Relaxed structures: P63/mcm Hf5Si3(10-10) on I4/mmm In(001)

3 cells of Hf5Si3(10-10) on 12 of In(001), with [1-213] along [100]; the film is strained by +3.9% and −1.7% in the plane and −0.5% along its normal. The learned potential PET-MAD placed the film on the substrate, for up to three pairs of terminations. DFT then relaxed up to 6 Å on each side of the interface, with the rest of the substrate held and the rest of the film rigid, and the same atoms of each slab alone.

The interface (60 Hf, 60 In and 36 Si atoms), relaxed in r2SCAN+rVV10:
156
Lattice="9.921 0 0 0 13.228 0 0 0 38.4" pbc="T T F"
In 0.001 3.306 7.625
In 3.308 3.306 7.625
In 6.615 3.306 7.625
In 0.001 6.613 7.625
In 3.308 6.613 7.625
In 6.615 6.613 7.625
In 0.001 9.92 7.625
In 3.308 9.92 7.625
In 6.615 9.92 7.625
In 0.001 13.227 7.625
In 3.308 13.227 7.625
In 6.615 13.227 7.625
In 1.654 1.648 9.983
In 4.962 1.648 9.983
In 8.268 1.648 9.983
In 1.654 4.955 9.983
In 4.962 4.955 9.983
In 8.268 4.955 9.983
In 1.654 8.262 9.983
In 4.962 8.262 9.983
In 8.268 8.262 9.983
In 1.654 11.569 9.983
In 4.962 11.569 9.983
In 8.268 11.569 9.983
In 0 0 12.339
In 3.307 0 12.339
In 6.614 0 12.339
In 0 3.307 12.339
In 3.307 3.307 12.339
In 6.614 3.307 12.339
In 0 6.614 12.339
In 3.307 6.614 12.339
In 6.614 6.614 12.339
In 0 9.921 12.339
In 3.307 9.921 12.339
In 6.614 9.921 12.339
In 1.529 5.063 14.534
In 4.951 8.276 14.453
In 8.392 11.482 14.534
In 1.643 1.62 14.568
In 8.272 1.694 14.569
In 5.013 4.819 14.57
In 4.909 11.727 14.572
In 8.363 8.114 14.738
In 1.52 8.434 14.766
In 4.957 1.659 15.306
In 8.118 5.081 15.4
In 1.806 11.468 15.399
In 9.761 0.038 16.878
In 0.157 3.274 16.877
In 3.189 4.412 16.91
In 3.411 7.697 16.93
In 6.507 8.842 16.929
In 6.73 12.129 16.912
In 9.408 10.109 17.348
In 2.746 1.309 17.433
In 7.171 2.003 17.434
In 0.507 6.429 17.35
In 5.987 5.823 17.457
In 3.932 10.716 17.459
Hf 4.975 0.02 19.134
Hf 4.942 3.293 19.133
Hf 8.279 4.425 19.105
Hf 8.25 7.709 19.137
Hf 1.667 8.832 19.136
Hf 1.638 12.115 19.104
Hf 9.919 1.656 19.526
Hf 3.305 6.065 19.534
Hf 6.61 10.475 19.533
Hf 1.654 3.855 19.552
Hf 4.958 8.269 19.565
Hf 8.262 12.685 19.553
Si 2.825 1.457 20.119
Si 7.091 1.854 20.119
Si 6.134 5.851 20.122
Si 0.482 6.266 20.092
Si 9.435 10.273 20.089
Si 3.781 10.687 20.123
Si 9.454 3.601 21.47
Si 3.763 4.12 21.477
Si 2.841 8.007 21.479
Si 7.073 8.531 21.479
Si 6.154 12.421 21.478
Si 0.464 12.941 21.47
Hf 4.958 1.656 21.874
Hf 6.616 3.854 21.863
Hf 8.27 6.064 21.864
Hf 9.919 8.27 21.852
Hf 1.646 10.476 21.864
Hf 3.301 12.686 21.863
Hf 8.269 1.069 22.474
Hf 1.647 2.244 22.474
Hf 1.649 5.479 22.471
Hf 4.957 6.652 22.474
Hf 4.957 9.887 22.473
Hf 8.267 11.058 22.468
Si 3.423 1.057 24.131
Si 6.494 2.258 24.131
Hf 4.192 3.872 24.129
Hf 9.033 3.85 24.131
Si 6.73 5.467 24.131
Si 9.801 6.667 24.131
Hf 2.419 8.26 24.131
Hf 7.499 8.281 24.129
Si 0.116 9.876 24.131
Si 3.187 11.076 24.131
Hf 0.885 12.69 24.129
Hf 5.726 12.669 24.131
Hf 8.251 1.088 25.826
Hf 1.664 2.225 25.823
Hf 1.637 5.497 25.826
Hf 4.971 6.635 25.823
Hf 4.944 9.906 25.826
Hf 8.278 11.044 25.823
Hf 4.957 1.656 26.389
Hf 6.611 3.861 26.374
Hf 8.264 6.066 26.389
Hf 9.918 8.27 26.374
Hf 1.65 10.475 26.389
Hf 3.304 12.68 26.374
Si 9.437 3.616 26.769
Si 3.785 4.106 26.768
Si 2.823 8.026 26.769
Si 7.092 8.515 26.768
Si 6.13 12.435 26.769
Si 0.478 12.924 26.768
Si 2.834 1.409 28.24
Si 7.082 1.905 28.236
Si 6.141 5.818 28.24
Si 0.468 6.314 28.236
Si 9.448 10.227 28.24
Si 3.775 10.724 28.236
Hf 9.917 1.657 28.609
Hf 1.649 3.862 28.607
Hf 3.303 6.066 28.609
Hf 4.956 8.271 28.607
Hf 6.61 10.475 28.609
Hf 8.263 12.681 28.607
Hf 4.948 0.006 29.224
Hf 4.967 3.305 29.225
Hf 8.255 4.415 29.224
Hf 8.274 7.715 29.225
Hf 1.641 8.825 29.224
Hf 1.66 12.124 29.225
Hf 7.551 1.566 30.791
Hf 2.366 1.755 30.792
Hf 0.937 5.976 30.791
Hf 5.673 6.164 30.792
Hf 4.244 10.385 30.791
Hf 8.98 10.574 30.792
Si 9.851 0.074 30.863
Si 0.065 3.246 30.86
Si 3.237 4.483 30.863
Si 3.372 7.655 30.86
Si 6.544 8.893 30.863
Si 6.679 12.064 30.86

The strained slab of P63/mcm Hf5Si3(10-10) alone (60 Hf and 36 Si atoms), relaxed in r2SCAN+rVV10:
96
Lattice="9.921 0 0 0 13.228 0 0 0 25.6" pbc="T T F"
Hf 4.84 3.362 7.004
Hf 8.382 4.361 7.003
Hf 8.148 7.772 7.004
Hf 1.768 8.77 7.003
Hf 1.534 12.181 7.004
Hf 5.075 13.179 7.003
Hf 9.918 1.657 7.419
Hf 1.651 3.862 7.41
Hf 3.304 6.066 7.419
Hf 4.957 8.271 7.41
Hf 6.611 10.475 7.419
Hf 8.264 12.68 7.41
Si 2.856 1.409 7.551
Si 7.06 1.904 7.553
Si 6.163 5.818 7.551
Si 0.446 6.314 7.553
Si 9.47 10.227 7.551
Si 3.753 10.723 7.553
Si 9.464 3.582 9.301
Si 3.758 4.14 9.3
Si 2.85 7.992 9.301
Si 7.065 8.549 9.3
Si 6.157 12.401 9.301
Si 0.451 12.959 9.3
Hf 4.957 1.656 9.586
Hf 6.61 3.861 9.574
Hf 8.264 6.065 9.585
Hf 9.917 8.27 9.575
Hf 1.65 10.475 9.585
Hf 3.303 12.679 9.575
Hf 8.211 1.092 10.158
Hf 1.705 2.222 10.156
Hf 1.597 5.501 10.158
Hf 5.012 6.631 10.156
Hf 4.904 9.91 10.158
Hf 8.319 11.041 10.156
Si 3.421 1.056 11.879
Si 6.492 2.256 11.879
Hf 9.031 3.849 11.879
Hf 4.19 3.87 11.877
Si 6.728 5.465 11.879
Si 9.799 6.666 11.879
Hf 2.417 8.258 11.879
Hf 7.497 8.28 11.877
Si 0.114 9.875 11.879
Si 3.185 11.075 11.879
Hf 0.883 12.689 11.877
Hf 5.724 12.668 11.879
Hf 8.249 1.087 13.573
Hf 1.662 2.224 13.571
Hf 1.635 5.496 13.573
Hf 4.969 6.633 13.571
Hf 4.942 9.905 13.573
Hf 8.276 11.043 13.571
Hf 4.955 1.655 14.137
Hf 6.609 3.86 14.121
Hf 8.262 6.065 14.137
Hf 9.915 8.269 14.121
Hf 1.648 10.474 14.137
Hf 3.302 12.678 14.121
Si 9.435 3.615 14.517
Si 3.783 4.104 14.516
Si 2.821 8.025 14.517
Si 7.09 8.514 14.516
Si 6.128 12.434 14.517
Si 0.476 12.923 14.516
Si 2.832 1.407 15.987
Si 7.08 1.904 15.984
Si 6.138 5.817 15.987
Si 0.466 6.313 15.984
Si 9.445 10.226 15.987
Si 3.773 10.723 15.984
Hf 9.915 1.655 16.357
Hf 1.647 3.861 16.355
Hf 3.3 6.065 16.357
Hf 4.954 8.27 16.355
Hf 6.607 10.474 16.357
Hf 8.261 12.679 16.355
Hf 4.946 0.005 16.972
Hf 4.964 3.304 16.973
Hf 8.253 4.414 16.972
Hf 8.271 7.713 16.973
Hf 1.639 8.823 16.972
Hf 1.657 12.123 16.973
Hf 7.549 1.565 18.539
Hf 2.364 1.754 18.54
Hf 0.935 5.975 18.539
Hf 5.671 6.163 18.54
Hf 4.242 10.384 18.539
Hf 8.978 10.572 18.54
Si 9.849 0.073 18.611
Si 0.063 3.245 18.608
Si 3.235 4.482 18.611
Si 3.37 7.654 18.608
Si 6.542 8.892 18.611
Si 6.677 12.063 18.608

The interface (60 Hf, 60 In and 36 Si atoms), relaxed in r2SCAN+rVV10:
156
Lattice="9.921 0 0 0 13.228 0 0 0 38.4" pbc="T T F"
In 0.001 3.306 7.47
In 3.308 3.306 7.47
In 6.615 3.306 7.47
In 0.001 6.613 7.47
In 3.308 6.613 7.47
In 6.615 6.613 7.47
In 0.001 9.92 7.47
In 3.308 9.92 7.47
In 6.615 9.92 7.47
In 0.001 13.227 7.47
In 3.308 13.227 7.47
In 6.615 13.227 7.47
In 1.654 1.648 9.827
In 4.962 1.648 9.827
In 8.268 1.648 9.827
In 1.654 4.955 9.827
In 4.962 4.955 9.827
In 8.268 4.955 9.827
In 1.654 8.262 9.827
In 4.962 8.262 9.827
In 8.268 8.262 9.827
In 1.654 11.569 9.827
In 4.962 11.569 9.827
In 8.268 11.569 9.827
In 0 0 12.184
In 3.307 0 12.184
In 6.614 0 12.184
In 0 3.307 12.184
In 3.307 3.307 12.184
In 6.614 3.307 12.184
In 0 6.614 12.184
In 3.307 6.614 12.184
In 6.614 6.614 12.184
In 0 9.921 12.184
In 3.307 9.921 12.184
In 6.614 9.921 12.184
In 8.287 11.486 14.344
In 4.976 11.681 14.347
In 1.646 1.495 14.506
In 8.384 1.563 14.48
In 4.976 1.666 14.489
In 1.671 4.966 14.458
In 8.255 8.269 14.486
In 1.669 8.432 14.501
In 4.847 8.379 14.5
In 8.334 4.882 14.635
In 4.935 5.056 14.63
In 1.675 11.58 14.731
In 6.579 9.988 16.555
In 6.714 13.177 16.554
In 1.606 3.225 16.914
In 1.782 6.708 16.914
In 3.74 10.905 16.993
In 9.55 12.25 16.993
In 3.178 0.551 17.05
In 8.225 2.986 17.096
In 5.206 3.105 17.074
In 8.112 6.829 17.077
In 5.092 6.938 17.098
In 0.201 9.381 17.056
Si 1.155 0.285 18.984
Si 5.432 0.838 18.992
Si 4.527 4.786 19.016
Si 8.783 5.144 19.017
Si 7.875 9.093 18.993
Si 2.23 9.643 18.985
Hf 8.273 0.575 19.236
Hf 5.036 9.358 19.235
Hf 6.655 11.58 19.206
Hf 1.695 4.966 19.329
Hf 0.042 2.749 19.458
Hf 3.349 7.183 19.458
Hf 3.243 2.27 19.676
Hf 0.143 7.661 19.682
Hf 6.68 3.33 19.85
Hf 6.63 6.602 19.848
Hf 0.008 10.984 19.834
Hf 3.378 12.176 19.836
Si 5.127 10.983 21.52
Si 8.186 12.177 21.521
Hf 0.81 0.511 21.586
Hf 5.887 0.58 21.57
Si 8.372 2.123 21.573
Si 1.633 3.361 21.573
Hf 4.119 4.929 21.598
Hf 9.195 5.003 21.598
Si 1.76 6.571 21.573
Si 4.94 7.809 21.573
Hf 2.583 9.421 21.586
Hf 7.426 9.353 21.57
Hf 0.017 11.008 23.244
Hf 3.375 12.152 23.245
Hf 3.34 2.179 23.261
Hf 6.671 3.338 23.262
Hf 6.643 6.594 23.261
Hf 0.053 7.752 23.261
Hf 8.308 0.547 23.813
Hf 0.042 2.756 23.787
Hf 1.696 4.966 23.823
Hf 3.351 7.176 23.787
Hf 5.005 9.386 23.813
Hf 6.657 11.58 23.804
Si 1.223 0.308 24.207
Si 5.478 0.805 24.206
Si 4.53 4.717 24.207
Si 8.785 5.215 24.206
Si 7.837 9.126 24.207
Si 2.171 9.624 24.206
Si 7.837 2.515 25.686
Si 2.169 3.009 25.684
Si 1.223 6.924 25.686
Si 5.476 7.418 25.684
Si 4.53 11.333 25.686
Si 8.783 11.827 25.684
Hf 3.349 0.558 26.063
Hf 5.004 2.761 26.074
Hf 6.656 4.967 26.063
Hf 8.311 7.171 26.074
Hf 0.042 9.377 26.063
Hf 1.697 11.58 26.074
Hf 0.062 1.133 26.63
Hf 0.027 4.391 26.632
Hf 3.369 5.542 26.63
Hf 3.334 8.8 26.632
Hf 6.676 9.952 26.63
Hf 6.641 13.209 26.632
Si 4.918 1.144 28.335
Hf 7.42 2.718 28.294
Hf 2.585 2.809 28.294
Si 5.092 4.382 28.335
Si 8.225 5.553 28.335
Hf 0.806 7.128 28.294
Hf 5.892 7.219 28.294
Si 8.399 8.791 28.335
Si 1.611 9.963 28.335
Hf 4.113 11.537 28.294
Hf 9.199 11.628 28.294
Si 1.785 13.201 28.335
Hf 0.075 1.12 30.093
Hf 0.008 4.404 30.093
Hf 3.382 5.53 30.093
Hf 3.315 8.813 30.093
Hf 6.689 9.939 30.093
Hf 6.622 13.223 30.093
Hf 3.349 0.558 30.53
Hf 6.656 4.968 30.53
Hf 0.042 9.377 30.53
Hf 4.999 2.764 30.586
Hf 8.306 7.173 30.586
Hf 1.692 11.583 30.586
Si 7.808 2.504 30.94
Si 2.199 3.02 30.944
Si 1.194 6.914 30.94
Si 5.506 7.429 30.944
Si 4.501 11.323 30.94
Si 8.813 11.839 30.944

The strained slab of P63/mcm Hf5Si3(10-10) alone (60 Hf and 36 Si atoms), relaxed in r2SCAN+rVV10:
96
Lattice="9.921 0 0 0 13.228 0 0 0 25.6" pbc="T T F"
Si 1.199 0.303 6.79
Si 5.514 0.809 6.79
Si 4.505 4.712 6.791
Si 8.82 5.219 6.79
Si 7.812 9.121 6.79
Si 2.206 9.628 6.79
Hf 8.316 0.556 7.155
Hf 0.049 2.76 7.217
Hf 1.701 4.965 7.154
Hf 3.355 7.17 7.217
Hf 5.008 9.374 7.155
Hf 6.662 11.579 7.218
Hf 3.342 2.188 7.675
Hf 6.677 3.333 7.675
Hf 6.648 6.597 7.674
Hf 0.063 7.742 7.675
Hf 0.034 11.006 7.674
Hf 3.369 12.151 7.676
Hf 0.806 0.529 9.44
Hf 5.905 0.581 9.441
Si 8.394 2.17 9.404
Si 1.624 3.35 9.403
Hf 4.112 4.939 9.441
Hf 9.211 4.991 9.441
Si 1.78 6.579 9.403
Si 4.931 7.759 9.403
Hf 7.42 9.348 9.44
Hf 2.597 9.4 9.441
Si 5.086 10.989 9.404
Si 8.239 12.169 9.404
Hf 3.343 2.183 11.12
Hf 6.673 3.337 11.119
Hf 6.65 6.592 11.12
Hf 0.06 7.746 11.12
Hf 0.036 11.002 11.12
Hf 3.367 12.155 11.12
Hf 8.315 0.556 11.663
Hf 0.048 2.76 11.659
Hf 1.701 4.965 11.664
Hf 3.355 7.169 11.659
Hf 5.008 9.374 11.664
Hf 6.662 11.578 11.659
Si 1.227 0.306 12.063
Si 5.482 0.804 12.063
Si 4.534 4.716 12.063
Si 8.79 5.213 12.063
Si 7.841 9.125 12.063
Si 2.175 9.623 12.063
Si 7.842 2.514 13.543
Si 2.174 3.007 13.541
Si 1.228 6.923 13.543
Si 5.481 7.417 13.541
Si 4.535 11.332 13.543
Si 8.788 11.826 13.541
Hf 3.354 0.557 13.92
Hf 5.009 2.76 13.93
Hf 6.661 4.966 13.92
Hf 8.316 7.169 13.93
Hf 0.047 9.375 13.92
Hf 1.702 11.579 13.93
Hf 0.067 1.132 14.487
Hf 0.031 4.389 14.488
Hf 3.374 5.541 14.487
Hf 3.338 8.799 14.488
Hf 6.681 9.95 14.487
Hf 6.645 13.208 14.488
Si 4.922 1.143 16.191
Hf 7.424 2.717 16.15
Hf 2.59 2.808 16.151
Si 5.097 4.381 16.192
Si 8.229 5.552 16.191
Hf 0.81 7.126 16.15
Hf 5.897 7.218 16.151
Si 8.404 8.79 16.192
Si 1.615 9.961 16.191
Hf 4.117 11.535 16.15
Hf 9.204 11.627 16.151
Si 1.79 13.2 16.192
Hf 0.08 1.119 17.95
Hf 0.013 4.403 17.95
Hf 3.387 5.528 17.95
Hf 3.32 8.812 17.95
Hf 6.694 9.938 17.95
Hf 6.627 13.221 17.95
Hf 3.353 0.557 18.387
Hf 5.003 2.763 18.442
Hf 6.66 4.966 18.387
Hf 8.31 7.172 18.442
Hf 0.046 9.376 18.387
Hf 1.696 11.581 18.442
Si 7.813 2.503 18.796
Si 2.204 3.019 18.8
Si 1.199 6.912 18.796
Si 5.511 7.428 18.8
Si 4.506 11.322 18.796
Si 8.818 11.837 18.8

The interface (60 Hf, 60 In and 36 Si atoms), relaxed in r2SCAN+rVV10:
156
Lattice="9.921 0 0 0 13.228 0 0 0 38.4" pbc="T T F"
In 0.001 3.306 7.532
In 3.308 3.306 7.532
In 6.615 3.306 7.532
In 0.001 6.613 7.532
In 3.308 6.613 7.532
In 6.615 6.613 7.532
In 0.001 9.92 7.532
In 3.308 9.92 7.532
In 6.615 9.92 7.532
In 0.001 13.227 7.532
In 3.308 13.227 7.532
In 6.615 13.227 7.532
In 1.654 1.648 9.89
In 4.962 1.648 9.89
In 8.268 1.648 9.89
In 1.654 4.955 9.89
In 4.962 4.955 9.89
In 8.268 4.955 9.89
In 1.654 8.262 9.89
In 4.962 8.262 9.89
In 8.268 8.262 9.89
In 1.654 11.569 9.89
In 4.962 11.569 9.89
In 8.268 11.569 9.89
In 0 0 12.247
In 3.307 0 12.247
In 6.614 0 12.247
In 0 3.307 12.247
In 3.307 3.307 12.247
In 6.614 3.307 12.247
In 0 6.614 12.247
In 3.307 6.614 12.247
In 6.614 6.614 12.247
In 0 9.921 12.247
In 3.307 9.921 12.247
In 6.614 9.921 12.247
In 8.211 1.585 14.446
In 1.755 4.977 14.398
In 4.956 8.16 14.459
In 8.311 11.227 14.533
In 4.836 11.474 14.59
In 7.09 5.239 14.723
In 3.287 1.752 14.794
In 1.527 10.579 14.781
In 0.614 7.776 15.018
In 7.705 8.058 15.955
In 4.832 4.041 16.122
In 5.693 0.678 16.236
In 9.143 3.814 16.209
In 1.532 13.141 16.184
In 3.52 6.881 16.788
In 6.705 10.607 17.035
In 8.642 13.124 17.005
In 2.024 3.722 17.127
In 3.426 10.437 17.193
In 7.204 5.767 17.882
In 0.198 6.95 17.88
In 0.482 9.926 17.873
In 6.831 2.803 18.113
In 3.597 0.106 18.322
Hf 7.627 8.439 19.249
Hf 6.333 12.954 19.23
Hf 4.308 3.978 19.266
Hf 9.564 4.058 19.259
Si 2.103 5.665 19.336
Si 5.055 6.806 19.296
Hf 2.805 8.442 19.316
Si 5.345 10.061 19.312
Si 8.432 11.147 19.347
Hf 0.898 12.758 19.288
Si 8.734 1.31 19.389
Si 1.849 2.293 19.364
Hf 6.855 5.626 20.983
Hf 0.31 6.797 21.02
Hf 0.297 10.058 21.038
Hf 3.607 11.24 20.952
Hf 3.604 1.253 21.059
Hf 6.919 2.375 21.067
Hf 1.948 4.017 21.514
Hf 3.601 6.221 21.549
Hf 5.253 8.426 21.473
Hf 6.901 10.631 21.537
Hf 8.562 12.836 21.514
Hf 0.299 1.819 21.56
Si 4.776 3.767 21.912
Si 9.029 4.281 21.896
Si 8.074 8.166 21.896
Si 2.43 8.682 21.936
Si 1.47 12.59 21.92
Si 5.746 13.092 21.896
Si 8.098 1.56 23.424
Si 2.415 2.071 23.419
Si 1.48 5.98 23.408
Si 5.728 6.488 23.395
Si 4.766 10.369 23.386
Si 9.025 10.886 23.408
Hf 5.258 1.814 23.792
Hf 6.904 4.026 23.765
Hf 8.557 6.226 23.777
Hf 0.286 8.432 23.767
Hf 1.947 10.636 23.785
Hf 3.608 12.835 23.757
Hf 0.304 0.177 24.345
Hf 0.279 3.454 24.344
Hf 3.611 4.587 24.345
Hf 3.586 7.863 24.344
Hf 6.918 8.996 24.345
Hf 6.893 12.273 24.344
Si 5.135 0.213 26.04
Hf 2.833 1.827 26.038
Hf 7.674 1.805 26.04
Si 5.371 3.422 26.04
Si 8.442 4.622 26.04
Hf 1.06 6.215 26.04
Hf 6.14 6.236 26.038
Si 8.678 7.831 26.04
Si 1.828 9.031 26.04
Hf 4.367 10.624 26.04
Hf 9.447 10.645 26.038
Si 2.064 12.24 26.04
Hf 0.326 0.185 27.719
Hf 0.254 3.452 27.722
Hf 3.633 4.594 27.719
Hf 3.561 7.861 27.722
Hf 6.94 9.004 27.719
Hf 6.868 12.271 27.722
Hf 5.25 1.818 28.327
Hf 6.903 4.023 28.338
Hf 8.557 6.227 28.327
Hf 0.289 8.432 28.338
Hf 1.943 10.636 28.327
Hf 3.596 12.841 28.338
Si 8.11 1.543 28.614
Si 2.393 2.094 28.612
Si 1.496 5.952 28.614
Si 5.7 6.504 28.612
Si 4.803 10.361 28.614
Si 9.007 10.913 28.612
Si 4.79 3.757 30.32
Si 9.022 4.288 30.319
Si 8.097 8.167 30.32
Si 2.408 8.697 30.319
Si 1.483 12.576 30.32
Si 5.715 13.107 30.319
Hf 0.29 1.819 30.478
Hf 1.946 4.02 30.496
Hf 3.597 6.228 30.478
Hf 5.253 8.43 30.496
Hf 6.904 10.637 30.478
Hf 8.56 12.839 30.496
Hf 3.469 1.311 30.928
Hf 7.033 2.326 30.927
Hf 6.776 5.72 30.928
Hf 0.419 6.735 30.927
Hf 0.162 10.129 30.928
Hf 3.726 11.144 30.927

The strained slab of P63/mcm Hf5Si3(10-10) alone (60 Hf and 36 Si atoms), relaxed in r2SCAN+rVV10:
96
Lattice="9.921 0 0 0 13.228 0 0 0 25.6" pbc="T T F"
Si 8.668 1.2 6.966
Si 1.852 2.459 6.967
Si 2.054 5.609 6.966
Si 5.159 6.869 6.967
Si 5.362 10.018 6.966
Si 8.466 11.278 6.967
Hf 9.485 3.961 7.051
Hf 4.343 4.11 7.05
Hf 2.871 8.37 7.051
Hf 7.65 8.519 7.05
Hf 6.178 12.779 7.051
Hf 1.036 12.928 7.05
Hf 3.604 1.271 8.618
Hf 6.916 2.388 8.619
Hf 6.911 5.68 8.618
Hf 0.302 6.797 8.619
Hf 0.297 10.09 8.618
Hf 3.609 11.207 8.619
Hf 0.299 1.829 9.231
Hf 1.953 4.035 9.223
Hf 3.607 6.239 9.231
Hf 5.26 8.444 9.223
Hf 6.913 10.648 9.231
Hf 8.567 12.853 9.223
Si 4.798 3.787 9.606
Si 9.03 4.282 9.605
Si 8.104 8.196 9.606
Si 2.416 8.692 9.605
Si 1.49 12.605 9.606
Si 5.723 13.101 9.605
Si 8.097 1.587 11.078
Si 2.423 2.072 11.077
Si 1.483 5.996 11.078
Si 5.73 6.481 11.077
Si 4.79 10.406 11.078
Si 9.037 10.891 11.077
Hf 5.26 1.83 11.465
Hf 6.914 4.035 11.456
Hf 8.567 6.239 11.465
Hf 0.3 8.444 11.456
Hf 1.953 10.649 11.465
Hf 3.607 12.853 11.456
Hf 0.312 0.191 12.029
Hf 0.286 3.467 12.027
Hf 3.619 4.6 12.029
Hf 3.593 7.877 12.027
Hf 6.926 9.01 12.029
Hf 6.9 12.286 12.027
Si 5.143 0.226 13.723
Hf 2.84 1.84 13.722
Hf 7.682 1.819 13.724
Si 5.378 3.435 13.723
Si 8.45 4.636 13.723
Hf 1.068 6.228 13.724
Hf 6.147 6.249 13.722
Si 8.685 7.845 13.723
Si 1.836 9.045 13.723
Hf 4.375 10.638 13.724
Hf 9.454 10.659 13.722
Si 2.071 12.254 13.723
Hf 0.334 0.198 15.403
Hf 0.262 3.465 15.406
Hf 3.641 4.608 15.403
Hf 3.569 7.875 15.406
Hf 6.948 9.017 15.403
Hf 6.876 12.284 15.406
Hf 5.258 1.831 16.01
Hf 6.911 4.036 16.022
Hf 8.565 6.241 16.01
Hf 0.297 8.445 16.022
Hf 1.951 10.65 16.01
Hf 3.604 12.855 16.022
Si 8.118 1.556 16.297
Si 2.401 2.108 16.296
Si 1.504 5.966 16.297
Si 5.708 6.517 16.296
Si 4.811 10.375 16.297
Si 9.015 10.927 16.296
Si 4.797 3.771 18.003
Si 9.03 4.301 18.002
Si 8.104 8.18 18.003
Si 2.416 8.711 18.002
Si 1.49 12.59 18.003
Si 5.723 13.12 18.002
Hf 0.298 1.832 18.161
Hf 1.954 4.034 18.18
Hf 3.605 6.242 18.161
Hf 5.261 8.443 18.18
Hf 6.912 10.651 18.161
Hf 8.568 12.853 18.18
Hf 3.476 1.324 18.611
Hf 7.041 2.34 18.611
Hf 6.783 5.734 18.611
Hf 0.427 6.749 18.611
Hf 0.169 10.143 18.611
Hf 3.734 11.158 18.611
